Relaxed structures from a DFT study of the reaction Si-CH3 + H2O → Si-OH + CH4 of one molecule with one Si-CH3 bond in organosilicate glass (SiCOH) with one methyl group to each Si (modelled as Si22C22O33H66)

They can include metastable forms, forms that only their symmetry keeps from distorting, and reference structures, such as a clean host or a free molecule. Many lattices were held, and may come from another functional. Learned potentials proposed many of the starting structures, and made any amorphous part.

A cell of the film with the gas or its products, at a minimum along the reaction's path (22 C, 68 H, 34 O and 22 Si atoms), relaxed in r2SCAN+rVV10:
146
Lattice="11.7805 -0.0868 0.4694 -0.0951 12.0112 -0.5051 0.4679 -0.5009 11.1745" pbc="T T T"
O 1.067 5.424 0.092
O 0.93 10.398 0.167
C 10.671 0.089 0.646
H 10.132 3.208 0.554
Si 2.482 10.595 0.629
H 11.227 1.028 0.73
H 7.902 9.211 0.66
Si 2.538 5.438 0.802
H 5.519 8.722 0.814
H 2.705 1.013 0.913
H 9.607 4.824 1.029
C 8.787 8.691 1.038
O 7.277 2.532 1.132
H 7.294 11.5 1.057
H 10.238 11.823 1.145
O 2.875 6.974 1.181
C 9.821 3.82 1.409
H 8.44 7.806 1.582
C 2.941 0.291 1.699
H 5.752 7.189 1.661
H 9.287 9.355 1.745
C 5.341 8.201 1.76
O 2.79 9.534 1.821
H 4.009 0.387 1.918
C 6.849 11.733 2.029
H 2.081 3.374 2.096
H 10.685 3.91 2.074
Si 3.531 8.113 2.147
Si 8.354 3.066 2.246
C 2.553 4.344 2.284
H 6.165 0.47 2.359
H 6.378 10.83 2.427
H 5.91 8.713 2.542
H 2.376 0.569 2.591
H 3.585 4.158 2.603
O 0.165 1.872 3.028
H 7.165 5.122 2.954
H 11.364 8.957 2.996
O 8.892 1.747 3.087
H 2.018 4.8 3.123
H 11.037 1.814 3.152
C 7.426 4.163 3.419
O 9.304 11.332 3.422
H 11.551 5.796 3.645
H 9.782 5.861 3.586
Si 8.201 0.393 3.692
H 6.492 3.671 3.716
H 9.92 8.318 3.801
C 3.225 7.691 3.921
C 10.802 8.949 3.937
H 2.157 7.544 4.118
H 3.47 11.112 4.066
C 10.636 5.571 4.198
H 3.746 6.766 4.192
H 7.992 4.368 4.333
H 4.694 0.456 4.436
H 10.588 4.5 4.412
Si 0.283 1.235 4.518
Si 10.372 10.655 4.454
O 11.729 11.55 4.47
H 3.586 8.48 4.59
H 11.43 8.479 4.7
H 7.617 8.732 4.829
C 4.101 -0.133 5.144
O 7.483 0.727 5.114
O 1.766 1.51 5.081
H 4.11 4.723 5.106
H 10.628 6.13 5.135
H 0.85 4.632 5.21
H 1.468 9.673 5.339
H 6.744 10.196 5.306
H 4.696 11.382 5.329
C 7.25 9.304 5.691
O 10.925 1.819 5.91
H 5.573 5.351 5.887
O 9.703 10.714 5.947
Si 2.92 0.925 6.077
C 4.596 4.891 6.072
C 1.219 4.804 6.226
H 1.816 5.721 6.212
H 7.915 6.325 6.234
H 6.508 8.687 6.206
O 6.22 2.667 6.365
C 1.21 9.442 6.377
Si 7.254 1.445 6.536
H 1.874 3.967 6.484
H 3.985 5.597 6.638
H 1.501 8.407 6.575
O 3.634 2.235 6.715
Si 8.661 9.785 6.788
H 11.902 9.417 6.948
Si 4.838 3.296 6.957
O 8.631 1.998 7.141
O 2.227 0.082 7.286
Si 10.228 2.175 7.328
H 8.318 4.962 7.283
C 8.078 6.028 7.277
O 9.489 8.495 7.295
Si 2.018 10.639 7.516
O 6.603 0.386 7.583
O 10.46 3.756 7.601
O 10.909 6.341 7.662
H 5.2 7.761 7.748
H 7.142 6.174 7.823
Si 11.599 4.877 7.866
O 3.516 10.134 7.924
Si 9.463 7.023 7.982
O 8.161 10.624 8.095
H 10.695 0.101 8.552
O 4.959 3.545 8.558
H 1.544 7.575 8.553
C 10.872 1.168 8.715
C 5.396 8.123 8.762
H 11.949 1.313 8.851
H 7.62 3.71 8.93
H 2.861 6.42 8.852
H 6.481 8.193 8.899
O 1.157 10.847 8.877
Si 7.082 -0.326 8.967
Si 4.597 9.761 9.081
O 5.723 10.936 9.108
H 2.175 2.587 9.215
C 2.043 6.978 9.323
O 12.074 4.706 9.418
H 3.067 1.092 9.519
H 5.025 7.365 9.459
H 10.372 1.453 9.645
O 9.346 7.2 9.596
C 2.875 2.098 9.901
H 9.064 3.611 9.942
O 7.657 0.759 10.014
Si 4.417 3.093 10.031
C 7.971 3.627 9.96
Si 0.84 5.815 10.099
H 2.476 7.66 10.057
O 11.211 8.971 10.243
H 7.659 4.538 10.486
O 3.901 9.727 10.536
Si 12.116 10.262 10.656
Si 7.236 2.148 10.773
O 5.608 2.257 10.766
Si 10.326 7.719 10.798
H 2.366 2.013 10.867
O 4.125 4.452 10.885
H 10.258 -0.244 11.193
O 11.35 6.52 11.215

A cell of the film after the reaction, with the volatile product taken out (21 C, 64 H, 34 O and 22 Si atoms), relaxed in r2SCAN+rVV10:
141
Lattice="11.7805 -0.0868 0.4694 -0.0951 12.0112 -0.5051 0.4679 -0.5009 11.1745" pbc="T T T"
O 1.118 5.404 -0.109
O 0.887 10.323 0.149
C 10.634 0.029 0.629
Si 2.417 10.609 0.644
H 11.198 0.962 0.735
Si 2.539 5.444 0.689
H 5.52 8.741 0.76
H 7.977 9.115 0.757
H 10.492 3.255 0.898
C 8.861 8.54 1.048
H 7.329 11.543 1.046
H 9.741 4.831 1.148
O 2.858 6.99 1.057
H 10.182 11.754 1.119
O 7.467 2.545 1.153
H 1.96 0.976 1.404
H 3.709 0.707 1.51
C 9.982 3.882 1.638
H 5.75 7.185 1.567
H 8.514 7.634 1.556
C 5.333 8.192 1.689
C 2.729 0.307 1.792
H 9.426 9.141 1.763
O 2.783 9.526 1.799
H 1.999 3.419 2.017
C 6.882 11.739 2.026
Si 3.52 8.092 2.064
C 2.463 4.393 2.199
Si 8.473 3.069 2.329
H 6.175 0.458 2.383
H 10.71 4.105 2.428
H 6.435 10.812 2.398
H 5.89 8.686 2.492
H 3.472 4.215 2.591
H 2.647 0.337 2.881
O 0.12 1.82 3.035
H 1.88 4.88 2.987
H 7.203 5.087 2.966
H 11.369 8.819 3.123
O 8.961 1.721 3.156
H 10.977 1.78 3.198
O 9.306 11.267 3.428
C 7.533 4.176 3.48
Si 8.231 0.364 3.713
C 3.207 7.621 3.826
H 6.646 3.675 3.883
H 9.869 8.256 3.886
H 2.134 7.523 4.02
C 10.766 8.862 4.038
H 3.684 6.666 4.072
H 3.501 11.072 4.18
H 8.154 4.475 4.333
H 4.683 0.444 4.492
Si 0.26 1.175 4.518
H 3.606 8.376 4.513
Si 10.366 10.604 4.48
O 11.735 11.483 4.464
H 11.343 8.403 4.847
H 7.533 8.789 4.841
H 0.498 4.899 4.884
O 7.505 0.688 5.134
O 1.738 1.48 5.082
C 4.102 -0.128 5.223
H 4.168 4.759 5.168
H 1.467 9.716 5.324
H 6.696 10.271 5.323
H 4.704 11.44 5.436
C 7.188 9.372 5.705
C 1.043 4.919 5.836
H 1.698 5.796 5.824
O 10.885 1.722 5.917
H 1.665 4.02 5.881
O 9.69 10.719 5.966
Si 2.882 0.93 6.11
C 4.525 4.896 6.194
H 5.456 5.47 6.157
H 7.765 6.355 6.238
H 6.441 8.771 6.231
O 6.152 2.629 6.28
C 1.292 9.412 6.362
Si 7.235 1.458 6.522
H 1.713 8.412 6.492
O 3.567 2.256 6.748
H 3.778 5.483 6.733
Si 8.619 9.812 6.793
Si 4.82 3.262 6.98
H 11.989 9.255 6.984
O 8.59 2.073 7.119
H 8.259 4.956 7.2
O 2.17 0.095 7.31
Si 10.197 2.188 7.306
C 8.002 6.017 7.253
O 9.41 8.491 7.269
O 10.47 3.773 7.497
Si 2.02 10.642 7.524
O 6.608 0.43 7.613
O 10.848 6.361 7.593
Si 11.6 4.918 7.67
H 5.192 7.821 7.823
H 7.1 6.12 7.865
Si 9.396 7.013 7.937
O 3.539 10.214 7.945
O 8.15 10.645 8.114
H 1.55 7.659 8.46
H 10.607 0.164 8.629
O 5.066 3.42 8.577
C 10.828 1.231 8.736
O 0.479 4.814 8.679
H 11.915 1.337 8.818
H 2.933 6.591 8.782
C 5.405 8.206 8.825
H 6.493 8.279 8.942
O 1.128 10.798 8.869
Si 7.103 -0.275 8.995
H 7.773 3.777 8.987
Si 4.604 9.849 9.12
C 2.06 7.074 9.233
O 5.734 11.022 9.16
H 2.293 2.364 9.337
H 5.047 7.462 9.543
H 3.318 0.949 9.63
O 9.278 7.183 9.551
H 10.381 1.578 9.671
Si 0.903 5.81 9.904
O 7.733 0.802 10.019
C 3.055 1.944 10.002
C 8.115 3.674 10.018
H 9.21 3.654 10.01
H 2.41 7.759 10.007
Si 4.53 3.04 10.072
O 11.177 8.917 10.206
H 7.805 4.577 10.559
O 3.877 9.845 10.558
Si 12.078 10.203 10.638
Si 10.316 7.636 10.728
Si 7.375 2.189 10.814
O 4.179 4.433 10.842
O 5.752 2.317 10.87
H 2.607 1.827 10.992
O 11.348 6.407 11.01
H 10.235 -0.283 11.163

A cell of the film after the reaction, with the volatile product taken out (21 C, 64 H, 34 O and 22 Si atoms), relaxed in r2SCAN+rVV10:
141
Lattice="11.7805 -0.0868 0.4694 -0.0951 12.0112 -0.5051 0.4679 -0.5009 11.1745" pbc="T T T"
O 1.108 5.404 -0.097
O 0.881 10.311 0.148
C 10.632 0.028 0.65
Si 2.407 10.607 0.647
Si 2.529 5.439 0.701
H 5.503 8.726 0.747
H 11.199 0.959 0.757
H 7.966 9.121 0.751
H 10.478 3.268 0.905
C 8.846 8.543 1.046
H 7.323 11.546 1.045
O 2.849 6.983 1.077
H 10.186 11.749 1.14
O 7.462 2.544 1.153
H 9.726 4.842 1.165
H 3.623 0.765 1.389
H 1.86 0.942 1.506
C 9.968 3.89 1.65
H 5.74 7.184 1.578
H 8.494 7.637 1.551
C 5.323 8.193 1.686
C 2.708 0.312 1.785
H 9.409 9.14 1.765
O 2.772 9.526 1.805
H 1.999 3.406 2.02
C 6.872 11.744 2.023
Si 3.513 8.094 2.074
C 2.453 4.383 2.208
Si 8.46 3.072 2.335
H 6.166 0.463 2.374
H 10.696 4.109 2.44
H 6.422 10.818 2.394
H 5.886 8.7 2.477
H 3.461 4.212 2.606
H 2.761 0.331 2.876
H 1.861 4.863 2.994
H 7.19 5.089 2.971
H 11.343 8.825 3.118
O 8.951 1.726 3.163
H 10.955 1.783 3.221
O 9.293 11.271 3.432
O 11.881 1.737 3.52
C 7.51 4.173 3.483
Si 8.217 0.367 3.715
C 3.215 7.633 3.841
H 6.616 3.672 3.869
H 9.858 8.253 3.903
H 2.143 7.534 4.043
C 10.753 8.866 4.041
H 3.695 6.68 4.088
H 3.5 11.059 4.195
H 8.119 4.463 4.347
H 4.697 0.422 4.519
Si 0.257 1.175 4.53
H 3.616 8.393 4.521
Si 10.35 10.606 4.486
O 11.719 11.484 4.475
H 11.345 8.411 4.842
H 7.528 8.798 4.829
H 0.48 4.841 4.893
O 7.487 0.69 5.133
O 1.744 1.469 5.077
C 4.101 -0.145 5.242
H 4.146 4.754 5.176
H 1.443 9.718 5.335
H 6.678 10.268 5.324
H 4.691 11.418 5.464
C 7.175 9.367 5.698
C 1.028 4.894 5.841
H 1.674 5.776 5.803
O 10.899 1.729 5.944
H 1.66 4.003 5.907
O 9.671 10.72 5.97
Si 2.879 0.922 6.115
C 4.509 4.893 6.199
H 5.44 5.467 6.157
H 7.759 6.348 6.238
H 6.429 8.754 6.212
O 6.149 2.636 6.289
C 1.277 9.411 6.372
Si 7.227 1.459 6.524
H 1.702 8.412 6.497
H 3.765 5.481 6.743
O 3.564 2.248 6.752
Si 8.601 9.807 6.793
Si 4.811 3.261 6.987
H 11.976 9.25 7.002
O 8.587 2.068 7.114
H 8.247 4.951 7.205
O 2.157 0.093 7.314
Si 10.191 2.185 7.325
C 7.993 6.013 7.255
O 9.395 8.487 7.269
O 10.457 3.77 7.527
Si 2.007 10.642 7.532
O 6.599 0.432 7.614
O 10.84 6.359 7.585
Si 11.59 4.915 7.678
H 5.181 7.826 7.827
H 7.091 6.121 7.865
Si 9.388 7.009 7.935
O 3.525 10.214 7.954
O 8.129 10.638 8.115
H 1.569 7.664 8.479
O 5.054 3.42 8.584
H 10.569 0.157 8.653
O 0.476 4.826 8.687
C 10.807 1.22 8.756
H 11.896 1.31 8.836
H 2.94 6.584 8.808
C 5.404 8.215 8.825
H 6.492 8.294 8.93
O 1.115 10.805 8.876
Si 7.09 -0.274 8.997
H 7.768 3.767 8.983
Si 4.595 9.853 9.125
O 5.718 11.033 9.166
H 2.287 2.356 9.341
C 2.068 7.074 9.254
H 3.317 0.946 9.629
O 9.276 7.177 9.551
H 5.058 7.471 9.55
H 10.367 1.577 9.691
Si 0.899 5.815 9.916
O 7.724 0.803 10.018
C 3.049 1.938 10.006
C 8.101 3.674 10.018
H 9.195 3.663 10.02
H 2.419 7.754 10.032
Si 4.52 3.038 10.08
O 11.163 8.922 10.206
H 7.777 4.578 10.55
O 3.873 9.841 10.566
Si 12.069 10.203 10.644
Si 10.307 7.638 10.73
Si 7.366 2.188 10.817
O 5.743 2.315 10.876
O 4.168 4.43 10.853
H 2.599 1.814 10.995
O 11.345 6.415 11.019
H 10.229 -0.277 11.191

A cell of the film after the gas was taken out (22 C, 66 H, 33 O and 22 Si atoms), relaxed in r2SCAN+rVV10:
143
Lattice="11.7805 -0.0868 0.4694 -0.0951 12.0112 -0.5051 0.4679 -0.5009 11.1745" pbc="T T T"
O 1.059 5.596 -0.009
O 0.834 10.794 0.261
C 10.446 0.253 0.516
H 10.894 1.252 0.523
Si 2.417 10.851 0.648
Si 2.529 5.712 0.694
H 7.886 9.363 0.695
H 2.782 1.273 0.944
H 5.455 8.964 0.893
H 10.214 3.608 1.09
O 2.769 7.268 1.07
C 8.768 8.832 1.068
H 7.243 11.734 1.063
O 7.188 2.764 1.19
H 9.307 5.119 1.194
H 10.093 0.038 1.53
H 8.415 7.946 1.606
C 3.092 0.509 1.662
H 4.186 0.499 1.656
H 5.629 7.405 1.706
C 9.602 4.226 1.756
C 5.228 8.42 1.816
H 9.273 9.489 1.778
O 2.683 9.787 1.847
H 2.53 3.591 1.976
H 0.749 1.532 2.073
Si 3.402 8.345 2.127
C 2.683 4.651 2.195
H 6.057 0.608 2.387
Si 8.121 3.331 2.408
H 6.329 10.955 2.377
C 6.862 -0.115 2.541
H 10.249 4.562 2.574
H 3.704 4.753 2.584
H 5.767 8.901 2.639
H 2.76 0.805 2.66
C 0.135 2.076 2.792
H 0.426 3.129 2.774
H 10.874 1.927 2.939
H 6.777 5.328 2.943
H 1.991 4.941 2.991
H 11.244 9.079 3.082
O 8.606 2.018 3.265
O 9.223 11.563 3.423
C 7.078 4.422 3.483
Si 8.058 0.568 3.752
H 6.172 3.898 3.803
C 3.027 7.852 3.87
H 9.755 8.504 3.856
H 1.949 7.744 4.033
C 10.65 9.116 4.002
H 3.504 6.9 4.124
H 3.403 11.236 4.15
H 7.614 4.726 4.389
H 4.652 0.554 4.486
Si 0.248 1.394 4.487
Si 10.258 10.854 4.47
O 11.638 11.71 4.486
H 3.4 8.603 4.576
H 11.238 8.657 4.803
H 7.47 8.927 4.878
H 0.525 5.022 5.033
O 1.719 1.629 5.127
H 4.053 4.901 5.072
C 4.051 -0.006 5.208
O 7.324 0.75 5.197
H 1.321 9.943 5.345
H 6.593 10.385 5.362
H 4.64 11.51 5.399
C 7.115 9.501 5.742
O 10.897 2.042 5.857
H 5.432 5.61 5.934
C 1.015 5.045 6.014
H 1.674 5.918 6.032
O 9.574 10.928 5.957
Si 2.881 1.081 6.124
H 1.626 4.142 6.104
C 4.488 5.071 6.062
O 6.168 2.848 6.308
H 7.677 6.596 6.342
H 6.393 8.879 6.278
C 1.113 9.66 6.381
H 1.422 8.62 6.516
Si 7.162 1.602 6.554
H 3.803 5.708 6.628
O 3.589 2.414 6.722
Si 8.541 10 6.81
Si 4.796 3.476 6.925
H 11.809 9.617 6.999
O 8.575 2.14 7.082
Si 10.169 2.362 7.267
H 8.231 5.186 7.254
C 7.951 6.239 7.342
O 9.378 8.711 7.311
O 2.209 0.268 7.362
Si 1.96 10.81 7.543
O 10.353 3.95 7.557
O 10.791 6.541 7.635
O 6.484 0.651 7.685
Si 11.496 5.077 7.777
H 5.17 7.903 7.832
O 3.448 10.254 7.921
H 7.065 6.303 7.979
Si 9.361 7.237 7.993
O 8.049 10.841 8.12
H 10.705 0.296 8.473
O 4.98 3.733 8.518
H 1.437 7.754 8.461
C 10.829 1.367 8.657
H 11.895 1.559 8.818
H 2.815 6.688 8.815
C 5.35 8.299 8.836
H 7.724 3.832 8.934
O 1.111 11.019 8.91
Si 6.975 -0.119 9.032
H 6.433 8.393 8.979
Si 4.513 9.924 9.105
H 2.16 2.818 9.191
O 5.613 11.126 9.157
O 12.072 4.887 9.294
C 1.952 7.203 9.254
H 3.061 1.339 9.541
H 10.296 1.614 9.579
O 9.288 7.427 9.607
H 4.988 7.553 9.553
C 2.862 2.355 9.893
Si 4.408 3.35 9.994
H 9.099 3.731 10.039
C 8.007 3.781 9.987
Si 0.797 5.982 10.009
H 2.326 7.924 9.984
O 7.564 0.931 10.107
O 11.232 9.108 10.317
H 7.694 4.722 10.458
O 3.755 9.886 10.531
Si 12.032 10.48 10.68
Si 7.191 2.358 10.821
O 5.569 2.528 10.785
O 4.128 4.757 10.779
Si 10.295 7.872 10.814
H 2.35 2.295 10.86
H 10.051 -0.234 11.018
O 11.284 6.621 11.156

A cell of the film with the gas or its products, at a minimum along the reaction's path (22 C, 68 H, 34 O and 22 Si atoms), relaxed in r2SCAN+rVV10:
146
Lattice="11.9226 0.101 -0.072 0.0994 11.7058 -0.0318 -0.0716 -0.0326 11.9666" pbc="T T T"
O 2.224 3.637 0.11
O 0.736 1.446 0.219
O 6.156 0.196 0.329
Si 4.568 0.556 0.403
O 4.401 2.154 0.479
Si 3.724 3.612 0.75
Si 10.082 10.587 0.791
O 7.037 4.585 1.008
O 8.464 10.621 1.019
H 4.29 7.649 1.143
H 2.851 8.681 1.101
O 10.568 0.341 1.2
H 2.691 6.951 1.441
Si 11.745 1.417 1.488
H 8.388 2.03 1.526
H 0.385 5.455 1.493
H 7.913 7.531 1.474
C 3.317 7.833 1.614
H 11.929 9.212 1.628
Si 7.279 11.594 1.55
O 11.036 2.853 1.746
H 10.415 8.301 1.674
O 4.06 11.577 1.712
C 10.856 9.287 1.843
O 9.349 4.794 2.221
C 7.828 1.462 2.274
Si 7.786 5.211 2.302
C 7.603 7.04 2.4
C 3.738 3.995 2.542
H 7.007 2.099 2.623
C 0.165 5.298 2.555
H 6.558 7.307 2.583
Si 10.758 4.147 2.684
H 3.417 5.021 2.743
O 6.38 10.808 2.679
H 1.436 11.55 2.797
H 4.764 3.904 2.917
H 11.78 6.359 2.91
H 10.737 9.528 2.905
C 0.83 0.798 3.01
H 8.5 1.283 3.121
H 3.095 3.335 3.131
H 1.078 4.978 3.065
Si 4.811 11.078 3.084
H 1.597 1.545 3.24
H 8.196 7.454 3.223
Si 3.502 8.22 3.41
O 7.107 4.479 3.598
O 4.106 9.729 3.594
H 0.195 0.698 3.896
H 1.138 8.73 3.935
H 5.029 1.602 4.094
O 4.597 7.19 4.074
O 10.653 3.616 4.227
C 4.59 0.656 4.427
H 1.585 7.083 4.427
C 1.932 8.121 4.381
H 3.546 0.853 4.693
H 11.302 7.576 5.052
Si 7.16 4.74 5.203
H 5.116 0.342 5.335
O 1.963 4.462 5.297
H 2.078 8.469 5.411
O 6.621 6.242 5.498
H 9.585 7.424 5.496
H 2.65 5.055 5.643
Si 5.235 7.075 5.566
H 6.153 9.329 5.565
Si 10.106 3.889 5.729
O 8.714 4.722 5.669
H 5.129 3.477 5.805
H 1.172 4.614 5.839
H 6.577 2.462 5.933
C 10.593 7.608 5.884
H 0.159 11.388 6.003
H 9.286 1.596 6.058
C 6.183 3.469 6.103
H 1.913 11.242 6.135
H 10.62 8.613 6.314
C 5.587 8.735 6.291
O 4.15 6.203 6.443
O 11.167 4.862 6.512
H 4.668 9.28 6.53
C 9.874 2.31 6.645
C 1.012 11.581 6.66
H 0.997 0.958 6.834
H 10.823 1.833 6.899
H 6.232 3.672 7.179
Si 10.978 6.351 7.173
H 6.196 8.643 7.195
H 3.703 1.255 7.512
H 9.336 2.501 7.58
O 0.995 9.072 7.921
O 0.461 6.518 8.025
H 4.758 11.58 8.047
H 2.225 4.33 8.114
Si 3.901 6.131 8.06
H 3.862 3.68 8.224
Si 0.837 10.655 8.242
H 8.281 11.272 8.165
O 9.773 6.295 8.27
C 4.18 0.809 8.391
C 3.216 4.503 8.543
O 2.913 7.353 8.459
H 4.972 1.489 8.725
Si 1.348 7.698 8.713
O 5.334 6.398 8.773
O 11.308 11.022 8.857
O 9.948 8.783 9.068
O 7.628 7.571 9.182
C 8.507 11.276 9.237
O 2.01 11.046 9.295
H 6.099 3.703 9.425
Si 9.224 7.352 9.378
H 5.208 9.496 9.405
H 8.516 0.613 9.587
H 3.132 4.454 9.634
Si 10.039 10.323 9.598
Si 2.965 0.499 9.741
H 11.184 2.956 9.692
H 0.222 4.342 9.781
Si 6.175 7.282 9.848
H 7.648 10.856 9.771
H 7.761 3.828 10.027
O 2.15 1.864 10.075
C 6.723 3.631 10.321
C 11.775 3.622 10.331
C 5.339 8.856 10.283
C 1.109 7.856 10.531
H 6.664 2.605 10.702
H 4.346 8.672 10.703
H 0.112 8.197 10.817
H 1.829 8.593 10.904
H 1.316 6.905 11.036
H 5.918 9.419 11.023
O 3.833 11.665 11.04
H 11.105 4.039 11.091
C 9.607 6.732 11.069
Si 1.22 2.588 11.199
O 6.392 6.37 11.178
H 10.683 6.592 11.208
O 10.313 10.245 11.198
H 9.119 5.771 11.259
Si 6.146 4.82 11.606
H 9.254 7.436 11.828
O 4.549 4.656 11.886

A cell of the film with the gas or its products, at a minimum along the reaction's path (22 C, 68 H, 34 O and 22 Si atoms), relaxed in r2SCAN+rVV10:
146
Lattice="11.9226 0.101 -0.072 0.0994 11.7058 -0.0318 -0.0716 -0.0326 11.9666" pbc="T T T"
O 2.429 3.704 0.023
O 6.123 0.09 0.318
O 4.872 4.672 0.33
Si 4.55 0.499 0.441
H 0.812 5.638 0.443
O 0.92 1.573 0.488
O 4.466 2.106 0.504
Si 10.111 10.631 0.792
Si 3.821 3.558 0.86
H 3.121 8.541 1.004
O 8.494 10.655 1.012
O 10.605 0.419 1.071
O 7.423 4.674 1.147
H 0.824 7.289 1.103
H 4.798 8.003 1.196
C 0.609 6.245 1.324
H 3.485 6.825 1.261
H 8.35 2.014 1.482
H 11.486 6.238 1.544
C 3.77 7.842 1.544
Si 7.265 11.567 1.541
Si 11.838 1.315 1.64
H 8.322 7.476 1.712
H 10.53 8.413 1.787
H 11.97 9.433 1.83
O 4.071 11.571 1.787
C 10.882 9.434 1.953
H 1.231 5.897 2.144
C 7.762 1.472 2.23
O 11.194 2.697 2.197
H 6.929 2.119 2.523
Si 8.065 5.188 2.549
C 7.959 7.022 2.638
H 1.534 11.215 2.609
C 3.562 3.758 2.669
O 9.617 4.694 2.666
O 6.403 10.763 2.687
H 6.915 7.326 2.768
H 3.082 4.714 2.899
C 0.838 0.335 3.04
H 10.658 9.699 2.992
H 8.398 1.333 3.113
H 2.93 2.964 3.08
Si 4.845 11.042 3.136
H 4.53 3.741 3.182
Si 10.778 3.772 3.316
Si 3.686 8.149 3.363
H 1.528 1.024 3.538
H 8.534 7.436 3.471
H 1.242 8.432 3.696
O 4.113 9.709 3.652
O 0.161 4.549 3.817
O 7.238 4.452 3.756
H 0.256 11.646 3.767
O 4.816 7.216 4.101
H 5.141 1.54 4.178
H 1.772 6.816 4.183
C 2.05 7.876 4.184
C 4.684 0.6 4.501
O 10.27 3.033 4.685
H 3.653 0.815 4.801
H 0.224 4.699 4.772
H 11.158 7.3 4.884
H 2.1 8.208 5.229
H 5.223 0.25 5.388
Si 7.124 4.702 5.364
H 9.485 7.285 5.495
O 6.77 6.269 5.595
Si 5.393 7.127 5.619
H 6.351 9.372 5.625
H 4.911 3.624 5.726
C 10.533 7.443 5.772
H 6.262 2.511 6.038
H 11.826 0.087 6.075
C 5.921 3.546 6.138
O 8.565 4.485 6.069
H 10.648 8.479 6.108
H 1.755 11.45 6.112
Si 9.944 3.649 6.167
C 5.743 8.792 6.33
O 4.306 6.269 6.481
H 4.821 9.35 6.523
O 11.11 4.746 6.555
C 0.807 0.059 6.761
H 0.949 1.114 7.019
H 9.144 1.518 7.048
Si 10.968 6.285 7.134
H 5.867 3.775 7.208
H 6.309 8.698 7.263
C 9.798 2.315 7.416
H 3.74 1.272 7.617
H 10.754 1.863 7.688
H 2.176 4.419 7.841
O 0.95 9.137 7.774
O 0.47 6.551 7.903
Si 3.888 6.178 8.048
Si 0.789 10.693 8.222
H 4.809 11.625 8.196
H 9.344 2.725 8.325
H 3.749 3.734 8.292
O 9.811 6.274 8.279
O 2.909 7.446 8.325
H 8.178 11.243 8.301
C 3.074 4.581 8.444
C 4.183 0.835 8.518
Si 1.337 7.764 8.566
H 4.931 1.539 8.901
O 11.277 10.996 8.892
O 5.229 6.337 8.956
O 9.873 8.775 9.048
O 7.602 7.435 9.175
O 1.991 11.018 9.271
Si 9.209 7.317 9.372
C 8.473 11.258 9.356
H 2.781 4.574 9.5
H 5.33 9.456 9.456
Si 10.013 10.291 9.634
H 8.499 0.598 9.69
H 6.139 3.661 9.7
Si 2.911 0.471 9.801
H 0.117 4.29 9.92
Si 6.181 7.212 9.941
H 7.648 10.842 9.944
O 2.053 1.81 10.137
H 11.094 2.91 10.076
H 7.84 3.803 10.171
C 5.411 8.827 10.348
C 1.129 7.945 10.38
C 6.83 3.602 10.548
C 11.759 3.623 10.577
H 0.12 8.192 10.714
H 1.796 8.748 10.715
H 4.4 8.694 10.744
H 6.806 2.581 10.944
H 1.446 7.025 10.88
C 9.636 6.756 11.071
H 5.993 9.379 11.094
O 3.735 11.62 11.121
H 10.717 6.674 11.196
O 10.335 10.166 11.225
Si 1.292 2.626 11.323
H 9.198 5.78 11.297
O 6.474 6.353 11.293
H 11.193 4.101 11.383
Si 6.353 4.826 11.844
H 9.261 7.468 11.812
